Relaxed structures from a DFT study of Mn on Se's site in free-standing monolayer 2H-WSe2

They can include metastable forms and reference structures, such as a clean host or a free molecule. Learned potentials proposed many of the starting structures, and made any amorphous part.

A slab (MnSe71W36, charge -2, net moment 3 μB), relaxed in r2SCAN+rVV10:
108
Lattice="19.7951 0 0 -9.8975 17.143 0 0 0 19" pbc="T T F"
Se -0.018 1.891 7.759
Se 3.298 1.887 7.828
Se 16.481 1.899 7.817
Se -1.665 4.82 7.781
Se 1.634 4.777 7.824
Se -8.209 16.146 7.781
Se 8.229 16.17 7.808
Se 6.588 1.904 7.891
Se 9.893 1.907 7.906
Se 13.193 1.91 7.885
Se 4.933 4.753 7.886
Se 8.234 4.757 7.909
Se 11.536 4.759 7.899
Se 14.838 4.765 7.877
Se -3.31 7.633 7.875
Se -0.001 7.649 7.859
Se 3.294 7.613 7.889
Se 6.588 7.608 7.909
Se 9.886 7.611 7.91
Se 13.189 7.617 7.898
Se -4.952 10.474 7.887
Se -1.651 10.488 7.884
Se 1.652 10.484 7.886
Se 4.948 10.471 7.902
Se 8.24 10.465 7.897
Se 11.543 10.467 7.896
Se -6.591 13.316 7.873
Se -3.291 13.328 7.885
Se 0.004 13.338 7.894
Se 3.3 13.332 7.895
Se 6.598 13.323 7.882
Se 9.897 13.319 7.874
Se -4.929 16.178 7.861
Se -1.644 16.192 7.888
Se 1.648 16.194 7.896
Se 4.942 16.188 7.869
W 1.582 2.83 9.446
W -1.625 2.918 9.411
W -9.85 17.119 9.405
W 13.209 0.004 9.545
W 16.516 0.003 9.494
W 4.914 2.846 9.536
W 14.869 2.852 9.523
W -3.279 5.715 9.515
W -0.035 5.719 9.489
W 3.271 5.693 9.534
W -1.653 8.577 9.535
W 1.644 8.577 9.542
W -3.305 11.426 9.55
W -8.238 14.3 9.512
W -4.949 14.282 9.535
W 4.958 14.294 9.544
W 8.252 14.303 9.519
W -6.62 17.111 9.489
W -3.301 17.137 9.544
W 8.232 2.849 9.565
W 11.553 2.859 9.562
W 6.571 5.698 9.564
W 9.892 5.704 9.57
W 13.191 5.708 9.553
W -4.949 8.575 9.552
W 4.934 8.564 9.563
W 8.237 8.571 9.568
W 11.542 8.567 9.563
W -6.596 11.426 9.551
W 0.003 11.428 9.551
W 3.294 11.425 9.558
W 6.601 11.43 9.559
W 9.89 11.422 9.55
W -1.65 14.291 9.552
W 1.653 14.289 9.556
W -0.006 17.139 9.56
Se 16.602 1.916 11.143
Se 8.309 16.264 11.147
Mn -0.047 1.873 11.241
Se 3.192 1.873 11.155
Se 6.559 1.895 11.21
Se 9.896 1.903 11.221
Se 13.231 1.908 11.207
Se -1.614 4.722 11.172
Se 1.568 4.696 11.158
Se 4.903 4.738 11.21
Se 8.229 4.753 11.227
Se 11.552 4.757 11.226
Se 14.873 4.755 11.187
Se -3.29 7.604 11.198
Se -0.008 7.603 11.183
Se 3.272 7.592 11.208
Se 6.581 7.607 11.225
Se 9.891 7.615 11.226
Se 13.201 7.614 11.216
Se -4.95 10.476 11.217
Se -1.652 10.472 11.208
Se 1.645 10.471 11.217
Se 4.946 10.476 11.22
Se 8.245 10.481 11.225
Se 11.544 10.481 11.216
Se -6.609 13.348 11.198
Se -3.306 13.335 11.208
Se 0 13.335 11.213
Se 3.31 13.341 11.213
Se 6.617 13.357 11.204
Se 9.904 13.355 11.183
Se -8.275 16.238 11.167
Se -4.973 16.194 11.183
Se -1.659 16.191 11.219
Se 1.661 16.197 11.214
Se 4.984 16.21 11.187

A slab (MnSe71W36, charge -2, net moment 5 μB), relaxed in r2SCAN+rVV10:
108
Lattice="19.7951 0 0 -9.8975 17.143 0 0 0 19" pbc="T T F"
Se 0 1.904 7.789
Se 3.333 1.886 7.797
Se 16.464 1.885 7.796
Se -1.648 4.802 7.796
Se 1.65 4.8 7.797
Se 0.001 7.643 7.846
Se -8.212 16.172 7.796
Se -4.927 16.179 7.846
Se 4.929 16.179 7.846
Se 8.214 16.171 7.795
Se 6.606 1.904 7.865
Se 9.898 1.906 7.879
Se 13.191 1.904 7.865
Se 4.95 4.762 7.864
Se 8.249 4.762 7.882
Se 11.547 4.762 7.882
Se 14.847 4.762 7.863
Se -3.301 7.626 7.864
Se 3.303 7.625 7.865
Se 6.599 7.62 7.882
Se 9.898 7.619 7.888
Se 13.198 7.62 7.881
Se -4.949 10.476 7.877
Se -1.65 10.484 7.868
Se 1.652 10.484 7.868
Se 4.95 10.475 7.878
Se 8.248 10.476 7.881
Se 11.549 10.476 7.881
Se -6.593 13.328 7.864
Se -3.292 13.329 7.868
Se 0.001 13.334 7.872
Se 3.294 13.329 7.868
Se 6.595 13.327 7.864
Se 9.898 13.333 7.862
Se -1.641 16.188 7.869
Se 1.643 16.188 7.869
W 1.67 2.867 9.418
W 18.126 2.871 9.417
W 9.897 17.118 9.416
W 4.935 2.841 9.509
W 14.862 2.841 9.508
W 8.246 2.854 9.542
W 11.55 2.854 9.541
W -3.278 5.71 9.508
W 0 5.72 9.483
W 3.279 5.709 9.509
W 6.593 5.711 9.538
W 9.898 5.711 9.548
W 13.204 5.711 9.536
W -4.944 8.572 9.54
W -1.645 8.578 9.524
W 1.647 8.578 9.525
W 4.945 8.571 9.541
W 8.246 8.573 9.548
W 11.551 8.573 9.547
W -6.596 11.433 9.54
W -3.296 11.43 9.537
W 0.001 11.429 9.534
W 3.298 11.43 9.538
W 6.597 11.432 9.541
W 9.898 11.436 9.536
W -8.241 14.307 9.507
W -4.941 14.286 9.524
W -1.648 14.286 9.535
W 1.65 14.286 9.535
W 4.943 14.286 9.524
W 8.242 14.306 9.508
W -6.592 17.141 9.483
W -3.295 17.137 9.525
W 0.001 17.141 9.538
W 3.297 17.137 9.524
W 6.595 17.14 9.482
Se -8.276 16.262 11.15
Mn -0.002 1.901 11.211
Se 3.224 1.894 11.152
Se 6.575 1.899 11.19
Se 9.899 1.902 11.204
Se 13.222 1.899 11.189
Se 16.573 1.895 11.151
Se -1.603 4.702 11.151
Se 1.603 4.701 11.151
Se 4.921 4.746 11.176
Se 14.876 4.746 11.174
Se 8.24 4.758 11.206
Se 11.558 4.758 11.205
Se -3.282 7.601 11.189
Se 0.001 7.602 11.172
Se 3.283 7.601 11.19
Se 6.591 7.614 11.205
Se 9.899 7.62 11.21
Se 13.206 7.614 11.204
Se -4.945 10.478 11.203
Se -1.647 10.472 11.198
Se 1.649 10.472 11.198
Se 4.947 10.478 11.203
Se 8.25 10.487 11.205
Se 11.547 10.487 11.204
Se -3.301 13.337 11.198
Se 0.001 13.334 11.198
Se 3.303 13.337 11.198
Se -6.605 13.357 11.188
Se 6.607 13.357 11.189
Se 9.898 13.366 11.174
Se -4.963 16.199 11.172
Se -1.653 16.191 11.198
Se 1.655 16.191 11.198
Se 4.965 16.2 11.172
Se 8.278 16.261 11.151

A slab (MnSe71W36, charge -2, net moment 3 μB), relaxed in r2SCAN+rVV10:
108
Lattice="19.7951 0 0 -9.8975 17.143 0 0 0 19" pbc="T T F"
Se -0.001 1.889 7.759
Se 3.297 1.899 7.829
Se 16.498 1.901 7.827
Se -1.649 4.808 7.801
Se 1.647 4.8 7.807
Se -8.211 16.15 7.793
Se 8.218 16.154 7.796
Se 6.591 1.908 7.896
Se 9.897 1.909 7.914
Se 13.204 1.909 7.894
Se 4.943 4.756 7.892
Se 8.246 4.757 7.912
Se 11.547 4.758 7.911
Se 14.85 4.759 7.888
Se -3.303 7.626 7.881
Se 3.303 7.623 7.883
Se 6.596 7.612 7.908
Se 9.897 7.607 7.912
Se 13.198 7.613 7.906
Se 0.001 7.656 7.861
Se -4.948 10.472 7.898
Se -1.65 10.49 7.888
Se 1.653 10.49 7.889
Se 4.949 10.471 7.899
Se 8.246 10.462 7.9
Se 11.55 10.463 7.899
Se -6.59 13.316 7.876
Se -3.294 13.334 7.891
Se 0.002 13.34 7.897
Se 3.297 13.334 7.892
Se 6.594 13.317 7.877
Se 9.898 13.313 7.868
Se -4.936 16.184 7.87
Se -1.644 16.196 7.898
Se 1.647 16.196 7.898
Se 4.94 16.186 7.87
W -1.588 2.894 9.433
W 1.586 2.881 9.438
W 9.906 17.109 9.396
W 13.207 0 9.55
W 4.913 2.844 9.537
W 14.881 2.848 9.534
W -3.273 5.71 9.526
W -0.003 5.727 9.491
W 3.27 5.707 9.53
W -1.653 8.58 9.54
W 1.654 8.579 9.541
W -8.245 14.29 9.512
W -4.953 14.285 9.541
W 4.957 14.287 9.541
W 8.249 14.292 9.512
W -6.622 17.13 9.493
W 6.626 17.135 9.493
W 6.591 -0.001 9.55
W 9.899 0 9.566
W 8.234 2.854 9.571
W 11.561 2.854 9.57
W 6.588 5.705 9.565
W 9.897 5.707 9.576
W 13.207 5.706 9.563
W -4.94 8.568 9.559
W 4.94 8.566 9.561
W 8.248 8.564 9.569
W 11.547 8.564 9.569
W -6.597 11.429 9.556
W -3.298 11.431 9.556
W 0.001 11.433 9.554
W 3.3 11.431 9.557
W 6.598 11.429 9.557
W 9.898 11.424 9.55
W -1.649 14.29 9.558
W 1.652 14.291 9.558
Se 8.3 16.247 11.149
Mn -0.007 1.864 11.241
Se 3.181 1.895 11.154
Se 6.558 1.9 11.215
Se 9.898 1.904 11.228
Se 13.239 1.902 11.214
Se 16.616 1.903 11.151
Se -1.589 4.722 11.17
Se 1.584 4.718 11.17
Se 4.909 4.746 11.202
Se 14.884 4.748 11.2
Se 8.236 4.756 11.233
Se 11.56 4.756 11.231
Se -3.282 7.601 11.206
Se -0.001 7.61 11.183
Se 3.281 7.6 11.208
Se 6.586 7.612 11.226
Se 9.898 7.614 11.234
Se 13.209 7.613 11.224
Se -4.947 10.476 11.218
Se -1.648 10.475 11.213
Se 1.649 10.475 11.214
Se 4.948 10.476 11.219
Se 8.25 10.481 11.22
Se 11.547 10.481 11.219
Se -3.308 13.341 11.213
Se 0.001 13.336 11.218
Se 3.312 13.342 11.214
Se -6.612 13.351 11.201
Se 6.615 13.353 11.201
Se 9.899 13.352 11.183
Se -8.292 16.243 11.152
Se -4.982 16.2 11.186
Se -1.659 16.194 11.221
Se 1.662 16.195 11.221
Se 4.987 16.203 11.186

A slab (MnSe71W36, charge +1, net moment 4 μB), relaxed in HSE06:
108
Lattice="19.7233 0 0 -9.8616 17.0809 0 0 0 19" pbc="T T F"
Se 0.012 1.902 7.62
Se 3.322 1.889 7.697
Se 16.437 1.914 7.727
Se -1.655 4.715 7.747
Se 1.653 4.787 7.688
Se -8.243 16.133 7.741
Se 8.216 16.115 7.713
Se 6.578 1.905 7.781
Se 9.863 1.902 7.794
Se 13.148 1.905 7.783
Se 8.225 4.748 7.794
Se 11.507 4.748 7.8
Se 14.791 4.746 7.792
Se 4.942 4.752 7.769
Se -3.295 7.578 7.795
Se -0.011 7.598 7.772
Se 3.293 7.597 7.776
Se 6.581 7.596 7.791
Se 9.866 7.593 7.805
Se 13.148 7.59 7.808
Se -4.941 10.433 7.808
Se -1.656 10.436 7.793
Se 1.638 10.439 7.783
Se 4.932 10.439 7.79
Se 8.221 10.437 7.797
Se 11.504 10.436 7.806
Se -6.592 13.286 7.796
Se -3.299 13.28 7.795
Se -0.011 13.283 7.789
Se 3.278 13.28 7.779
Se 6.575 13.278 7.778
Se 9.862 13.281 7.788
Se -4.935 16.125 7.777
Se -1.65 16.132 7.787
Se 1.633 16.132 7.782
Se 4.915 16.126 7.762
W 19.664 0.079 9.336
W 1.636 2.856 9.284
W 3.255 0.021 9.398
W 6.561 0.006 9.442
W 13.148 0.002 9.436
W 16.459 0.01 9.389
W -1.579 2.756 9.35
W 14.816 2.838 9.438
W 4.911 2.853 9.422
W 0.005 5.66 9.394
W 3.28 5.679 9.418
W 6.574 5.695 9.449
W 16.45 5.665 9.446
W -1.649 8.529 9.449
W 1.641 8.532 9.437
W 4.929 8.538 9.449
W -0.006 11.382 9.45
W 3.282 11.386 9.446
W 1.64 14.234 9.445
W 4.93 14.233 9.433
W 8.218 14.254 9.431
W 11.484 14.259 9.444
W 9.856 0 9.45
W 8.213 2.849 9.454
W 11.511 2.847 9.457
W 9.863 5.693 9.464
W 13.152 5.688 9.465
W 8.218 8.542 9.462
W 11.505 8.54 9.471
W 14.795 8.53 9.468
W -3.294 11.385 9.461
W 6.575 11.391 9.452
W 9.857 11.391 9.461
W 13.139 11.394 9.468
W -4.947 14.238 9.451
W -1.654 14.236 9.452
Se 3.21 1.901 11.059
Se 6.548 1.904 11.099
Se 9.86 1.896 11.114
Se 13.17 1.891 11.105
Se 16.513 1.872 11.065
Se -1.585 4.646 11.058
Se 1.607 4.687 11.052
Se 4.917 4.742 11.092
Se 8.211 4.743 11.119
Se 11.508 4.738 11.126
Se 14.809 4.726 11.113
Se -3.273 7.562 11.117
Se 0 7.554 11.083
Se 3.277 7.571 11.095
Se 6.568 7.59 11.117
Se 9.858 7.591 11.129
Se 13.152 7.584 11.131
Se -4.935 10.437 11.126
Se -1.645 10.428 11.115
Se 1.64 10.427 11.106
Se 4.926 10.439 11.11
Se 8.211 10.444 11.122
Se 11.499 10.444 11.13
Se -6.597 13.312 11.117
Se -3.299 13.292 11.116
Se -0.004 13.285 11.109
Se 3.288 13.289 11.103
Se 6.576 13.305 11.1
Se 9.849 13.306 11.109
Se -1.658 16.137 11.11
Se 1.646 16.133 11.105
Se 4.953 16.144 11.075
Se -8.282 16.229 11.063
Se -4.967 16.153 11.087
Se 8.228 16.199 11.063
Mn 0.338 1.951 11.38

A slab (MnSe71W36, net moment 3 μB), relaxed in HSE06:
108
Lattice="19.7233 0 0 -9.8616 17.0809 0 0 0 19" pbc="T T F"
Se 0.005 1.895 7.703
Se 3.313 1.89 7.765
Se 6.582 1.9 7.832
Se 9.865 1.899 7.844
Se 13.149 1.9 7.83
Se 16.418 1.891 7.76
Se 4.938 4.744 7.829
Se 8.223 4.744 7.846
Se 11.507 4.744 7.844
Se 14.791 4.746 7.826
Se -1.647 4.764 7.76
Se 1.653 4.763 7.764
Se -3.289 7.59 7.83
Se 0.004 7.602 7.817
Se 3.297 7.59 7.831
Se 6.58 7.59 7.846
Se 13.15 7.591 7.844
Se -4.93 10.435 7.844
Se -1.642 10.44 7.835
Se 1.65 10.439 7.835
Se 4.937 10.435 7.844
Se 8.222 10.434 7.846
Se 11.509 10.435 7.846
Se -6.573 13.278 7.832
Se -3.282 13.28 7.836
Se 0.004 13.283 7.839
Se 3.29 13.28 7.835
Se 6.581 13.278 7.831
Se 9.866 13.279 7.829
Se -8.198 16.114 7.764
Se -4.916 16.123 7.819
Se -1.636 16.13 7.836
Se 1.643 16.13 7.835
Se 4.924 16.123 7.817
Se 8.207 16.115 7.763
Se 9.865 7.59 7.85
W 0.004 0.024 9.376
W 3.277 0.006 9.445
W 16.455 0.009 9.443
W -1.619 2.832 9.372
W 1.625 2.831 9.377
W 0.002 5.674 9.443
W 6.576 0 9.49
W 13.156 0 9.488
W 4.916 2.84 9.477
W 8.217 2.844 9.504
W 11.514 2.844 9.503
W 14.816 2.841 9.474
W -3.271 5.676 9.474
W 3.277 5.678 9.476
W 6.574 5.689 9.503
W 9.865 5.691 9.51
W 13.156 5.69 9.501
W -4.924 8.534 9.503
W -1.64 8.535 9.488
W 1.648 8.534 9.488
W 4.932 8.535 9.504
W 8.221 8.539 9.51
W 11.51 8.539 9.51
W -6.573 11.389 9.504
W -3.283 11.385 9.501
W 0.004 11.383 9.498
W 3.291 11.385 9.5
W 6.58 11.39 9.504
W 9.865 11.39 9.503
W -4.93 14.233 9.49
W -1.641 14.233 9.499
W 1.649 14.233 9.498
W 4.939 14.234 9.488
W -8.22 14.251 9.477
W 8.227 14.251 9.476
W 0.004 17.079 9.501
Se 3.216 1.888 11.109
Se 13.179 1.896 11.149
Se 16.517 1.891 11.106
Se -1.597 4.678 11.105
Se 1.602 4.681 11.107
Se 4.915 4.732 11.146
Se 14.815 4.732 11.144
Se -3.271 7.567 11.149
Se 0.003 7.561 11.13
Se 9.865 13.306 11.146
Se -4.95 16.143 11.132
Se 4.959 16.145 11.13
Se -8.246 16.199 11.109
Se 8.253 16.2 11.107
Se 6.554 1.896 11.152
Se 9.866 1.895 11.163
Se 8.216 4.74 11.167
Se 11.516 4.74 11.166
Se 3.279 7.568 11.151
Se 6.572 7.586 11.167
Se 9.865 7.589 11.171
Se 13.159 7.585 11.166
Se -4.926 10.436 11.163
Se -1.639 10.428 11.157
Se 1.646 10.428 11.157
Se 4.934 10.437 11.163
Se 8.222 10.443 11.167
Se 11.508 10.443 11.167
Se -6.583 13.304 11.152
Se -3.289 13.287 11.158
Se 0.004 13.283 11.158
Se 3.298 13.288 11.157
Se 6.591 13.304 11.151
Se -1.646 16.133 11.158
Se 1.655 16.133 11.157
Mn -0.001 1.898 11.297

A slab (MnSe71W36, charge +1, net moment 4 μB), relaxed in rev-vdW-DF2:
108
Lattice="19.8263 0 0 -9.9132 17.1701 0 0 0 19" pbc="T T F"
Se 0.011 1.902 7.683
Se 3.32 1.909 7.79
Se 16.534 1.924 7.81
Se -1.66 4.75 7.811
Se 1.665 4.801 7.766
Se 4.969 4.772 7.848
Se -0.005 7.641 7.844
Se 9.918 13.344 7.849
Se -8.256 16.203 7.792
Se -4.951 16.213 7.849
Se 4.946 16.216 7.844
Se 8.242 16.19 7.767
Se 6.611 1.916 7.863
Se 9.917 1.913 7.877
Se 13.222 1.916 7.863
Se 8.269 4.769 7.874
Se 11.571 4.77 7.879
Se 14.872 4.768 7.869
Se -3.309 7.623 7.864
Se 3.313 7.636 7.85
Se 6.617 7.631 7.866
Se 9.921 7.627 7.878
Se 13.22 7.627 7.879
Se -4.959 10.487 7.878
Se -1.659 10.494 7.864
Se 1.652 10.498 7.855
Se 4.96 10.491 7.863
Se 8.265 10.486 7.867
Se 11.57 10.486 7.874
Se -6.615 13.349 7.863
Se 6.609 13.345 7.85
Se -3.309 13.354 7.868
Se -0.004 13.357 7.866
Se 3.3 13.353 7.855
Se -1.653 16.22 7.867
Se 1.648 16.221 7.863
W 19.793 0.044 9.402
W -1.554 2.803 9.446
W 1.601 2.869 9.4
W 3.278 0.016 9.491
W 6.598 0.007 9.542
W 13.222 0.006 9.538
W 16.558 0.01 9.484
W 4.933 2.865 9.523
W 14.9 2.851 9.535
W -3.28 5.703 9.535
W 0.01 5.688 9.484
W 3.294 5.706 9.513
W 6.609 5.723 9.547
W -1.655 8.578 9.538
W 1.654 8.583 9.529
W 4.958 8.581 9.543
W -0.001 11.443 9.543
W 3.304 11.447 9.54
W 6.614 11.448 9.543
W 9.913 11.447 9.547
W -4.968 14.314 9.542
W -1.657 14.311 9.548
W 1.655 14.311 9.543
W 4.96 14.308 9.529
W 8.27 14.327 9.513
W 11.551 14.327 9.524
W 9.912 0.001 9.552
W 8.257 2.862 9.556
W 11.577 2.862 9.558
W 9.917 5.721 9.562
W 13.226 5.719 9.559
W -4.95 8.575 9.559
W 8.265 8.583 9.555
W 11.57 8.583 9.562
W -3.306 11.447 9.552
W -6.612 11.451 9.556
Se 3.204 1.911 11.174
Se 6.578 1.914 11.222
Se 9.915 1.907 11.236
Se 13.248 1.904 11.227
Se 16.626 1.894 11.173
Se -1.588 4.685 11.172
Se 1.614 4.711 11.168
Se 4.939 4.766 11.21
Se 8.255 4.768 11.237
Se 11.574 4.766 11.243
Se 14.897 4.754 11.224
Se -3.286 7.606 11.228
Se 0.004 7.594 11.191
Se 3.294 7.61 11.208
Se 6.605 7.629 11.231
Se 9.914 7.631 11.243
Se 13.225 7.626 11.244
Se -4.955 10.492 11.236
Se -1.649 10.484 11.226
Se 1.653 10.484 11.22
Se 4.956 10.493 11.223
Se 8.26 10.498 11.232
Se 11.563 10.499 11.238
Se -6.629 13.378 11.222
Se -3.314 13.362 11.229
Se 0.002 13.354 11.224
Se 3.312 13.358 11.22
Se 6.622 13.374 11.208
Se 9.908 13.372 11.211
Se -4.991 16.236 11.204
Se -1.663 16.221 11.229
Se 1.661 16.218 11.226
Se 4.991 16.231 11.191
Se -8.315 16.303 11.174
Se 8.292 16.279 11.168
Mn 0.266 1.763 11.317

A slab (MnSe71W36, net moment 3 μB), relaxed in rev-vdW-DF2:
108
Lattice="19.8263 0 0 -9.9132 17.1701 0 0 0 19" pbc="T T F"
Se 0 1.908 7.733
Se 3.322 1.903 7.817
Se 16.505 1.903 7.817
Se -1.657 4.786 7.817
Se 1.657 4.787 7.817
Se -8.249 16.203 7.817
Se 8.248 16.203 7.817
Se 6.611 1.912 7.887
Se 9.913 1.911 7.901
Se 13.215 1.912 7.887
Se 4.958 4.77 7.883
Se 8.262 4.77 7.902
Se 11.564 4.77 7.902
Se 14.868 4.77 7.883
Se -3.309 7.631 7.887
Se 0 7.645 7.873
Se 3.309 7.631 7.887
Se 6.61 7.632 7.902
Se 9.913 7.631 7.907
Se 13.216 7.632 7.902
Se -4.959 10.491 7.901
Se -1.655 10.496 7.892
Se 1.654 10.496 7.892
Se 4.959 10.491 7.901
Se 8.261 10.491 7.902
Se 11.565 10.491 7.902
Se -6.611 13.35 7.887
Se -3.303 13.351 7.892
Se 0 13.354 7.896
Se 3.303 13.351 7.892
Se 6.611 13.35 7.887
Se 9.913 13.352 7.883
Se -4.945 16.209 7.873
Se -1.648 16.216 7.892
Se 1.648 16.216 7.892
Se 4.945 16.209 7.873
W 1.612 2.839 9.45
W 0 0.046 9.45
W 3.287 0.01 9.515
W 16.539 0.01 9.515
W -1.612 2.838 9.45
W 4.934 2.855 9.55
W 14.893 2.855 9.55
W -3.287 5.707 9.55
W 0 5.704 9.515
W 3.287 5.707 9.55
W -8.267 14.331 9.55
W 8.267 14.331 9.55
W 6.605 0.003 9.565
W 9.913 0 9.578
W 13.221 0.003 9.565
W 8.255 2.861 9.58
W 11.572 2.861 9.58
W 6.604 5.72 9.578
W 9.913 5.722 9.586
W 13.223 5.72 9.578
W -4.953 8.58 9.58
W -1.653 8.58 9.565
W 1.653 8.58 9.565
W 4.953 8.58 9.58
W 8.26 8.586 9.586
W 11.567 8.586 9.586
W -3.304 11.447 9.578
W 0 11.444 9.575
W 3.304 11.447 9.578
W -6.611 11.452 9.58
W 6.611 11.452 9.58
W 9.913 11.453 9.578
W -4.961 14.31 9.565
W -1.654 14.31 9.575
W 1.654 14.31 9.575
W 4.961 14.31 9.565
Se 3.217 1.901 11.198
Se 6.58 1.908 11.246
Se 13.246 1.908 11.246
Se 16.61 1.901 11.198
Se -1.603 4.697 11.198
Se 1.603 4.697 11.198
Se 4.933 4.756 11.239
Se 14.893 4.756 11.239
Se -3.29 7.606 11.246
Se 0 7.599 11.225
Se 3.29 7.606 11.246
Se -6.623 13.379 11.246
Se 6.623 13.379 11.246
Se 9.913 13.381 11.239
Se -4.984 16.232 11.225
Se 4.984 16.232 11.225
Se -8.299 16.296 11.198
Se 8.299 16.295 11.198
Mn 0.001 1.908 11.253
Se 9.913 1.907 11.259
Se 8.253 4.766 11.263
Se 11.573 4.766 11.263
Se 6.602 7.626 11.263
Se 9.913 7.631 11.267
Se 13.224 7.626 11.263
Se -4.956 10.493 11.259
Se -1.651 10.484 11.254
Se 1.651 10.484 11.254
Se 4.956 10.493 11.259
Se 8.262 10.501 11.263
Se 11.564 10.501 11.263
Se -3.312 13.36 11.254
Se 0 13.354 11.255
Se 3.312 13.36 11.254
Se -1.661 16.22 11.254
Se 1.66 16.22 11.254

A slab (MnSe71W36, charge -1, net moment 4 μB), relaxed in rev-vdW-DF2:
108
Lattice="19.8263 0 0 -9.9132 17.1701 0 0 0 19" pbc="T T F"
Se 0 1.895 7.743
Se 3.298 1.903 7.822
Se 16.528 1.903 7.816
Se -1.651 4.812 7.79
Se 1.653 4.806 7.8
Se 0.003 7.664 7.846
Se -8.233 16.18 7.789
Se 8.238 16.181 7.793
Se 6.598 1.914 7.877
Se 9.912 1.914 7.887
Se 13.225 1.912 7.872
Se 4.949 4.767 7.88
Se 8.255 4.768 7.897
Se 11.565 4.768 7.891
Se 14.874 4.767 7.867
Se -3.306 7.639 7.863
Se 3.308 7.636 7.878
Se 6.605 7.626 7.899
Se 9.909 7.624 7.9
Se 13.217 7.627 7.885
Se -4.958 10.49 7.877
Se -1.652 10.505 7.866
Se 1.658 10.504 7.873
Se 4.959 10.488 7.892
Se 8.257 10.481 7.893
Se 11.564 10.482 7.886
Se -6.606 13.34 7.862
Se 6.606 13.339 7.871
Se 9.912 13.335 7.862
Se -3.301 13.354 7.865
Se 0.003 13.361 7.872
Se 3.305 13.352 7.875
Se -4.947 16.212 7.85
Se -1.649 16.222 7.871
Se 1.651 16.221 7.873
Se 4.95 16.21 7.854
W -1.587 2.896 9.442
W 9.92 17.152 9.416
W 6.602 -0.001 9.546
W 13.226 0 9.546
W 1.582 2.884 9.452
W 4.922 2.852 9.543
W 14.903 2.855 9.534
W -3.28 5.72 9.527
W -0.003 5.736 9.499
W 3.278 5.716 9.542
W -1.651 8.594 9.54
W 1.65 8.594 9.548
W -8.26 14.314 9.522
W -4.958 14.308 9.539
W -1.654 14.313 9.549
W 4.96 14.31 9.547
W 8.263 14.316 9.527
W -6.631 17.155 9.501
W 6.634 17.16 9.501
W 9.914 0 9.557
W 8.25 2.856 9.568
W 11.576 2.857 9.564
W 6.595 5.716 9.573
W 9.912 5.716 9.577
W 13.229 5.718 9.561
W -4.951 8.583 9.558
W 4.95 8.582 9.574
W 8.257 8.579 9.58
W 11.569 8.579 9.572
W -6.608 11.447 9.558
W 6.609 11.447 9.57
W 9.913 11.441 9.562
W -3.303 11.45 9.551
W 0.001 11.453 9.551
W 3.304 11.451 9.563
W 1.655 14.313 9.553
Mn -0.007 1.889 11.239
Se 3.189 1.896 11.178
Se 6.572 1.901 11.233
Se 9.915 1.904 11.242
Se 13.256 1.906 11.228
Se 16.637 1.906 11.172
Se -1.595 4.731 11.196
Se 1.586 4.726 11.201
Se 4.919 4.753 11.231
Se 11.579 4.762 11.247
Se 14.906 4.757 11.218
Se -3.287 7.617 11.223
Se -0.004 7.622 11.209
Se 3.282 7.615 11.236
Se 13.231 7.624 11.244
Se -4.952 10.495 11.235
Se -1.652 10.494 11.229
Se 1.647 10.495 11.237
Se 4.952 10.496 11.249
Se 11.569 10.496 11.245
Se -6.618 13.373 11.222
Se -3.31 13.362 11.227
Se -0.001 13.361 11.23
Se 3.311 13.365 11.236
Se 6.622 13.377 11.231
Se 9.916 13.373 11.214
Se -4.985 16.225 11.206
Se -1.66 16.219 11.232
Se 1.662 16.221 11.233
Se 4.988 16.231 11.209
Se -8.304 16.27 11.182
Se 8.311 16.276 11.181
Se 8.25 4.76 11.253
Se 6.597 7.623 11.257
Se 9.916 7.626 11.256
Se 8.262 10.497 11.252
